Relaxed surfaces of MgZnTe2 (P-4m2)

Miller indices refer to the conventional cell with roughly a = 4.4 Å, c = 6.4 Å. A slab's termination, or an adsorbate's site, needn't be the most stable one. Unless it was free, the lattice is the bulk crystal's, which may come from another functional.

A (001) slab (4 Mg, 8 Te and 4 Zn atoms), relaxed in r2SCAN:
16
Lattice="6.2693 0 0 0 6.2693 0 0 0 26.9992" pbc="T T F"
Zn 3.135 0 8.579
Te 4.863 1.728 8.599
Te 1.406 4.541 8.599
Mg 0 0 10.323
Mg 3.135 3.135 10.323
Te 1.583 1.551 12.01
Te 4.686 4.718 12.01
Zn 3.135 0 13.527
Zn 0 3.135 13.472
Te 4.718 1.583 14.989
Te 1.551 4.686 14.989
Mg 0 0 16.677
Mg 3.135 3.135 16.677
Te 1.728 1.406 18.401
Zn 0 3.135 18.42
Te 4.541 4.863 18.401

A (112) slab (7 Mg, 14 Te and 7 Zn atoms), relaxed in r2SCAN:
28
Lattice="6.2693 0 0 0 8.916 0 0 0 27.8265" pbc="T T F"
Te 4.746 2.205 7.001
Te 4.554 6.841 7.109
Mg 5.91 4.558 7.735
Zn 5.879 0.031 7.813
Mg 3.241 2.291 9.327
Zn 3.243 6.751 9.388
Te 1.653 8.914 9.428
Te 1.672 4.593 9.551
Te 4.78 6.716 11.603
Mg 0.071 0.109 11.716
Te 4.75 2.395 11.715
Zn 0.077 4.544 11.704
Te 1.653 4.512 13.843
Zn 3.226 2.353 13.913
Mg 3.222 6.811 13.913
Te 1.653 0.194 13.983
Zn 0.077 0.163 16.122
Te 4.75 2.312 16.111
Mg 0.071 4.598 16.11
Te 4.78 6.906 16.223
Te 1.672 0.114 18.275
Te 1.653 4.708 18.398
Zn 3.243 6.872 18.439
Mg 3.241 2.415 18.5
Zn 5.879 4.676 20.013
Mg 5.91 0.149 20.091
Te 4.554 6.781 20.718
Te 4.746 2.502 20.826

A (100) slab (4 Mg, 8 Te and 4 Zn atoms), relaxed in r2SCAN with the first 8 atoms held:
16
Lattice="4.4331 0 0 0 6.3396 0 0 0 29.8357" pbc="T T F"
Mg 0 0 11.593
Te 2.217 1.68 11.593
Zn 2.217 3.17 13.81
Te 0 4.66 13.81
Mg 0 0 16.026
Te 2.217 1.68 16.026
Zn 2.217 3.17 18.243
Te 0 4.66 18.243
Te 2.217 1.85 7.011
Mg 0 0.446 7.665
Zn 2.217 3.124 9.312
Te 0 4.65 9.377
Te 2.217 1.617 20.403
Mg 0 6.266 20.562
Zn 2.217 3.589 22.1
Te 0 4.718 22.875
